Relaxed structures from a DFT study of Zn(hfac) adsorbed on Ir(111)

They can include metastable forms and reference structures, such as a clean host or a free molecule. Learned potentials proposed many of the starting structures, and made any amorphous part.

A slab (C5F6HIr150O2Zn), relaxed in rev-vdW-DF2 with the first 100 atoms held:
165
Lattice="13.643 0 0 -6.8215 11.8152 0 0 0 30" pbc="T T F"
Ir 1.364 0.788 6
Ir 4.093 0.788 6
Ir 6.821 0.788 6
Ir 9.55 0.788 6
Ir 12.279 0.788 6
Ir 0 3.151 6
Ir 2.729 3.151 6
Ir 5.457 3.151 6
Ir 8.186 3.151 6
Ir 10.914 3.151 6
Ir -1.364 5.514 6
Ir 1.364 5.514 6
Ir 4.093 5.514 6
Ir 6.822 5.514 6
Ir 9.55 5.514 6
Ir -2.729 7.877 6
Ir 0 7.877 6
Ir 2.729 7.877 6
Ir 5.457 7.877 6
Ir 8.186 7.877 6
Ir -4.093 10.24 6
Ir -1.364 10.24 6
Ir 1.364 10.24 6
Ir 4.093 10.24 6
Ir 6.822 10.24 6
Ir 0 0 8.228
Ir 2.729 0 8.228
Ir 5.457 0 8.228
Ir 8.186 0 8.228
Ir 10.914 0 8.228
Ir -1.364 2.363 8.228
Ir 1.364 2.363 8.228
Ir 4.093 2.363 8.228
Ir 6.822 2.363 8.228
Ir 9.55 2.363 8.228
Ir -2.729 4.726 8.228
Ir 0 4.726 8.228
Ir 2.729 4.726 8.228
Ir 5.457 4.726 8.228
Ir 8.186 4.726 8.228
Ir -4.093 7.089 8.228
Ir -1.364 7.089 8.228
Ir 1.364 7.089 8.228
Ir 4.093 7.089 8.228
Ir 6.821 7.089 8.228
Ir -5.457 9.452 8.228
Ir -2.729 9.452 8.228
Ir 0 9.452 8.228
Ir 2.729 9.452 8.228
Ir 5.457 9.452 8.228
Ir 0 1.575 10.456
Ir 2.729 1.575 10.456
Ir 5.457 1.575 10.456
Ir 8.186 1.575 10.456
Ir 10.914 1.575 10.456
Ir -1.364 3.938 10.456
Ir 1.364 3.938 10.456
Ir 4.093 3.938 10.456
Ir 6.822 3.938 10.456
Ir 9.55 3.938 10.456
Ir -2.729 6.301 10.456
Ir 0 6.301 10.456
Ir 2.729 6.301 10.456
Ir 5.457 6.301 10.456
Ir 8.186 6.301 10.456
Ir -4.093 8.665 10.456
Ir -1.364 8.665 10.456
Ir 1.364 8.665 10.456
Ir 4.093 8.665 10.456
Ir 6.821 8.665 10.456
Ir -5.457 11.027 10.456
Ir -2.729 11.027 10.456
Ir 0 11.027 10.456
Ir 2.729 11.027 10.456
Ir 5.457 11.027 10.456
Ir 1.364 0.788 12.684
Ir 4.093 0.788 12.684
Ir 6.821 0.788 12.684
Ir 9.55 0.788 12.684
Ir 12.279 0.788 12.684
Ir 0 3.151 12.684
Ir 2.729 3.151 12.684
Ir 5.457 3.151 12.684
Ir 8.186 3.151 12.684
Ir 10.914 3.151 12.684
Ir -1.364 5.514 12.684
Ir 1.364 5.514 12.684
Ir 4.093 5.514 12.684
Ir 6.822 5.514 12.684
Ir 9.55 5.514 12.684
Ir -2.729 7.877 12.684
Ir 0 7.877 12.684
Ir 2.729 7.877 12.684
Ir 5.457 7.877 12.684
Ir 8.186 7.877 12.684
Ir -4.093 10.24 12.684
Ir -1.364 10.24 12.684
Ir 1.364 10.24 12.684
Ir 4.093 10.24 12.684
Ir 6.822 10.24 12.684
Ir 10.921 0.001 14.894
Ir -1.361 2.368 14.902
Ir 1.367 2.364 14.91
Ir 4.093 2.359 14.902
Ir 6.82 2.361 14.904
Ir 9.554 2.363 14.902
Ir -2.723 4.736 14.916
Ir -0.001 4.739 14.906
Ir 2.726 4.726 14.9
Ir 5.458 4.725 14.9
Ir 8.191 4.726 14.899
Ir -4.077 7.086 14.932
Ir -1.367 7.079 14.913
Ir 1.354 7.081 14.912
Ir 4.09 7.089 14.903
Ir 6.826 7.088 14.9
Ir -2.714 9.445 14.948
Ir -0.002 9.448 14.903
Ir -5.451 9.455 14.882
Ir 2.73 9.451 14.897
Ir 5.463 9.45 14.898
Ir -6.811 11.813 14.905
Ir -4.086 11.808 14.901
Ir -1.371 11.806 14.914
Ir 1.364 11.814 14.899
Ir -0.001 1.571 17.086
Ir 2.729 1.58 17.09
Ir 5.455 1.58 17.091
Ir 8.191 1.579 17.087
Ir 10.919 1.57 17.085
Ir -1.353 3.906 17.071
Ir 1.368 3.944 17.086
Ir 4.093 3.941 17.085
Ir 6.815 3.933 17.085
Ir 9.535 3.919 17.081
Ir 2.735 6.295 17.084
Ir 5.449 6.298 17.086
Ir 8.155 6.293 17.086
Ir -4.153 8.648 17.079
Ir -1.294 8.675 17.082
Ir 1.411 8.687 17.065
Ir 4.106 8.667 17.083
Ir 6.82 8.666 17.082
Ir -5.467 11.03 17.085
Ir 2.741 11.034 17.084
Ir 5.457 11.028 17.082
Ir 0.028 11.057 17.078
Ir -2.763 6.258 17.199
Ir -0.004 6.314 17.224
Ir -2.734 11.058 17.163
O -0.882 8.336 19.102
C -0.732 6.947 19.16
Zn -2.797 9.468 19.161
C -2.06 6.224 19.289
H -1.925 5.162 19.525
C -3.148 6.785 20.06
F 1.406 7.246 20.221
C 0.219 6.618 20.324
O -3.416 7.987 20.324
F 9.693 4.512 20.366
F 0.449 5.287 20.421
F 8.232 6.133 20.48
C 9.509 5.796 20.744
F -0.345 7.011 21.502
F 9.698 5.863 22.08

A slab (C5F6HIr150O2Zn), relaxed in rev-vdW-DF2 with the first 100 atoms held:
165
Lattice="13.643 0 0 -6.8215 11.8152 0 0 0 30" pbc="T T F"
Ir 1.364 0.788 6
Ir 4.093 0.788 6
Ir 6.821 0.788 6
Ir 9.55 0.788 6
Ir 12.279 0.788 6
Ir 0 3.151 6
Ir 2.729 3.151 6
Ir 5.457 3.151 6
Ir 8.186 3.151 6
Ir 10.914 3.151 6
Ir -1.364 5.514 6
Ir 1.364 5.514 6
Ir 4.093 5.514 6
Ir 6.822 5.514 6
Ir 9.55 5.514 6
Ir -2.729 7.877 6
Ir 0 7.877 6
Ir 2.729 7.877 6
Ir 5.457 7.877 6
Ir 8.186 7.877 6
Ir -4.093 10.24 6
Ir -1.364 10.24 6
Ir 1.364 10.24 6
Ir 4.093 10.24 6
Ir 6.822 10.24 6
Ir 0 0 8.228
Ir 2.729 0 8.228
Ir 5.457 0 8.228
Ir 8.186 0 8.228
Ir 10.914 0 8.228
Ir -1.364 2.363 8.228
Ir 1.364 2.363 8.228
Ir 4.093 2.363 8.228
Ir 6.822 2.363 8.228
Ir 9.55 2.363 8.228
Ir -2.729 4.726 8.228
Ir 0 4.726 8.228
Ir 2.729 4.726 8.228
Ir 5.457 4.726 8.228
Ir 8.186 4.726 8.228
Ir -4.093 7.089 8.228
Ir -1.364 7.089 8.228
Ir 1.364 7.089 8.228
Ir 4.093 7.089 8.228
Ir 6.821 7.089 8.228
Ir -5.457 9.452 8.228
Ir -2.729 9.452 8.228
Ir 0 9.452 8.228
Ir 2.729 9.452 8.228
Ir 5.457 9.452 8.228
Ir 0 1.575 10.456
Ir 2.729 1.575 10.456
Ir 5.457 1.575 10.456
Ir 8.186 1.575 10.456
Ir 10.914 1.575 10.456
Ir -1.364 3.938 10.456
Ir 1.364 3.938 10.456
Ir 4.093 3.938 10.456
Ir 6.822 3.938 10.456
Ir 9.55 3.938 10.456
Ir -2.729 6.301 10.456
Ir 0 6.301 10.456
Ir 2.729 6.301 10.456
Ir 5.457 6.301 10.456
Ir 8.186 6.301 10.456
Ir -4.093 8.665 10.456
Ir -1.364 8.665 10.456
Ir 1.364 8.665 10.456
Ir 4.093 8.665 10.456
Ir 6.821 8.665 10.456
Ir -5.457 11.027 10.456
Ir -2.729 11.027 10.456
Ir 0 11.027 10.456
Ir 2.729 11.027 10.456
Ir 5.457 11.027 10.456
Ir 1.364 0.788 12.684
Ir 4.093 0.788 12.684
Ir 6.821 0.788 12.684
Ir 9.55 0.788 12.684
Ir 12.279 0.788 12.684
Ir 0 3.151 12.684
Ir 2.729 3.151 12.684
Ir 5.457 3.151 12.684
Ir 8.186 3.151 12.684
Ir 10.914 3.151 12.684
Ir -1.364 5.514 12.684
Ir 1.364 5.514 12.684
Ir 4.093 5.514 12.684
Ir 6.822 5.514 12.684
Ir 9.55 5.514 12.684
Ir -2.729 7.877 12.684
Ir 0 7.877 12.684
Ir 2.729 7.877 12.684
Ir 5.457 7.877 12.684
Ir 8.186 7.877 12.684
Ir -4.093 10.24 12.684
Ir -1.364 10.24 12.684
Ir 1.364 10.24 12.684
Ir 4.093 10.24 12.684
Ir 6.822 10.24 12.684
Ir 13.637 0.001 14.892
Ir -1.367 2.369 14.902
Ir 1.363 2.361 14.898
Ir 4.097 2.359 14.899
Ir 6.826 2.36 14.902
Ir 9.552 2.365 14.909
Ir -2.719 4.741 14.91
Ir -0.001 4.745 14.923
Ir 2.729 4.721 14.891
Ir 5.465 4.724 14.894
Ir 8.198 4.727 14.901
Ir -4.076 7.081 14.912
Ir -1.353 7.077 14.915
Ir 1.355 7.083 14.917
Ir 4.094 7.089 14.897
Ir 6.83 7.09 14.898
Ir 2.696 9.436 14.947
Ir -2.728 9.453 14.891
Ir 5.452 9.452 14.891
Ir 8.184 9.451 14.894
Ir -4.089 11.814 14.895
Ir -1.359 11.811 14.902
Ir 1.359 11.807 14.906
Ir 4.081 11.81 14.903
Ir -0.007 9.44 14.959
Ir -0.002 1.568 17.082
Ir 2.724 1.577 17.084
Ir 5.457 1.583 17.083
Ir 8.193 1.589 17.091
Ir 10.913 1.573 17.09
Ir -1.373 3.902 17.076
Ir 1.382 3.904 17.073
Ir 4.109 3.926 17.077
Ir 6.825 3.944 17.082
Ir 9.551 3.944 17.091
Ir 2.788 6.277 17.056
Ir 5.478 6.298 17.08
Ir 8.187 6.294 17.083
Ir -4.147 8.689 17.057
Ir -1.453 8.687 17.053
Ir 4.111 8.667 17.08
Ir 6.805 8.67 17.082
Ir -5.474 11.036 17.08
Ir 2.74 11.042 17.092
Ir 5.457 11.027 17.082
Ir -2.757 11.06 17.073
Ir 0.005 11.085 17.15
Ir -2.736 6.335 17.234
Ir 1.397 8.639 17.152
Ir 0.064 6.229 17.291
O -1.911 8.427 19.094
C -2.063 7.035 19.178
Zn -0.295 9.782 19.238
C -0.771 6.305 19.277
C 0.57 6.86 19.315
O 0.952 8.179 19.288
H -0.858 5.309 19.722
F 2.842 6.33 19.923
F 1.359 4.742 20.178
C 1.544 6.082 20.216
F -4.204 7.333 20.22
C -3.012 6.718 20.342
F 10.415 5.388 20.466
F 1.344 6.48 21.497
F -2.458 7.145 21.514

A slab (C5F6HIr150O2Zn), relaxed in rev-vdW-DF2 with the first 100 atoms held:
165
Lattice="13.643 0 0 -6.8215 11.8152 0 0 0 30" pbc="T T F"
Ir 1.364 0.788 6
Ir 4.093 0.788 6
Ir 6.821 0.788 6
Ir 9.55 0.788 6
Ir 12.279 0.788 6
Ir 0 3.151 6
Ir 2.729 3.151 6
Ir 5.457 3.151 6
Ir 8.186 3.151 6
Ir 10.914 3.151 6
Ir -1.364 5.514 6
Ir 1.364 5.514 6
Ir 4.093 5.514 6
Ir 6.822 5.514 6
Ir 9.55 5.514 6
Ir -2.729 7.877 6
Ir 0 7.877 6
Ir 2.729 7.877 6
Ir 5.457 7.877 6
Ir 8.186 7.877 6
Ir -4.093 10.24 6
Ir -1.364 10.24 6
Ir 1.364 10.24 6
Ir 4.093 10.24 6
Ir 6.822 10.24 6
Ir 0 0 8.228
Ir 2.729 0 8.228
Ir 5.457 0 8.228
Ir 8.186 0 8.228
Ir 10.914 0 8.228
Ir -1.364 2.363 8.228
Ir 1.364 2.363 8.228
Ir 4.093 2.363 8.228
Ir 6.822 2.363 8.228
Ir 9.55 2.363 8.228
Ir -2.729 4.726 8.228
Ir 0 4.726 8.228
Ir 2.729 4.726 8.228
Ir 5.457 4.726 8.228
Ir 8.186 4.726 8.228
Ir -4.093 7.089 8.228
Ir -1.364 7.089 8.228
Ir 1.364 7.089 8.228
Ir 4.093 7.089 8.228
Ir 6.821 7.089 8.228
Ir -5.457 9.452 8.228
Ir -2.729 9.452 8.228
Ir 0 9.452 8.228
Ir 2.729 9.452 8.228
Ir 5.457 9.452 8.228
Ir 0 1.575 10.456
Ir 2.729 1.575 10.456
Ir 5.457 1.575 10.456
Ir 8.186 1.575 10.456
Ir 10.914 1.575 10.456
Ir -1.364 3.938 10.456
Ir 1.364 3.938 10.456
Ir 4.093 3.938 10.456
Ir 6.822 3.938 10.456
Ir 9.55 3.938 10.456
Ir -2.729 6.301 10.456
Ir 0 6.301 10.456
Ir 2.729 6.301 10.456
Ir 5.457 6.301 10.456
Ir 8.186 6.301 10.456
Ir -4.093 8.665 10.456
Ir -1.364 8.665 10.456
Ir 1.364 8.665 10.456
Ir 4.093 8.665 10.456
Ir 6.821 8.665 10.456
Ir -5.457 11.027 10.456
Ir -2.729 11.027 10.456
Ir 0 11.027 10.456
Ir 2.729 11.027 10.456
Ir 5.457 11.027 10.456
Ir 1.364 0.788 12.684
Ir 4.093 0.788 12.684
Ir 6.821 0.788 12.684
Ir 9.55 0.788 12.684
Ir 12.279 0.788 12.684
Ir 0 3.151 12.684
Ir 2.729 3.151 12.684
Ir 5.457 3.151 12.684
Ir 8.186 3.151 12.684
Ir 10.914 3.151 12.684
Ir -1.364 5.514 12.684
Ir 1.364 5.514 12.684
Ir 4.093 5.514 12.684
Ir 6.822 5.514 12.684
Ir 9.55 5.514 12.684
Ir -2.729 7.877 12.684
Ir 0 7.877 12.684
Ir 2.729 7.877 12.684
Ir 5.457 7.877 12.684
Ir 8.186 7.877 12.684
Ir -4.093 10.24 12.684
Ir -1.364 10.24 12.684
Ir 1.364 10.24 12.684
Ir 4.093 10.24 12.684
Ir 6.822 10.24 12.684
Ir -0.001 0 14.902
Ir 8.19 0.001 14.898
Ir 10.916 0.002 14.916
Ir -1.363 2.359 14.903
Ir 1.363 2.36 14.91
Ir 4.095 2.361 14.903
Ir 6.827 2.36 14.908
Ir 9.555 2.357 14.904
Ir -2.726 4.722 14.903
Ir 0.001 4.724 14.907
Ir 2.731 4.724 14.904
Ir 5.46 4.724 14.903
Ir 8.19 4.723 14.907
Ir -4.09 7.087 14.904
Ir -1.362 7.087 14.904
Ir 1.366 7.087 14.904
Ir 4.095 7.089 14.906
Ir 6.824 7.087 14.904
Ir -5.455 9.451 14.903
Ir -2.726 9.451 14.904
Ir 0.003 9.45 14.903
Ir 2.732 9.452 14.902
Ir 5.457 9.454 14.907
Ir -4.091 11.814 14.904
Ir -1.361 11.813 14.904
Ir 0.013 1.581 17.089
Ir 2.734 1.574 17.089
Ir 5.457 1.574 17.089
Ir 8.178 1.578 17.086
Ir 10.917 1.602 17.122
Ir -1.363 3.941 17.09
Ir 1.368 3.94 17.09
Ir 4.095 3.937 17.088
Ir 6.821 3.939 17.089
Ir 9.551 3.938 17.089
Ir -2.728 6.303 17.088
Ir 0.001 6.3 17.089
Ir 2.728 6.298 17.09
Ir 5.459 6.298 17.089
Ir 8.188 6.301 17.089
Ir -4.09 8.662 17.088
Ir -1.365 8.662 17.088
Ir 1.363 8.66 17.09
Ir 4.093 8.652 17.088
Ir 6.824 8.661 17.089
Ir -5.453 11.026 17.087
Ir -2.728 11.026 17.089
Ir -0.002 11.026 17.088
Ir 2.703 11.004 17.092
Ir 5.479 11.012 17.099
Zn 10.925 0.086 19.21
O 9.321 0.135 20.404
O 5.152 10.877 20.541
F 0.031 10.626 20.764
F 5.993 8.252 21.034
C 2.308 11.045 21.272
C 4.577 10.118 21.383
C 3.232 10.117 21.77
C 0.849 10.994 21.78
C 5.537 9.079 22.004
F 7.278 0.392 22.214
H 2.901 9.392 22.507
F 6.597 9.693 22.564
F 0.677 10.111 22.788
F 4.944 8.319 22.95
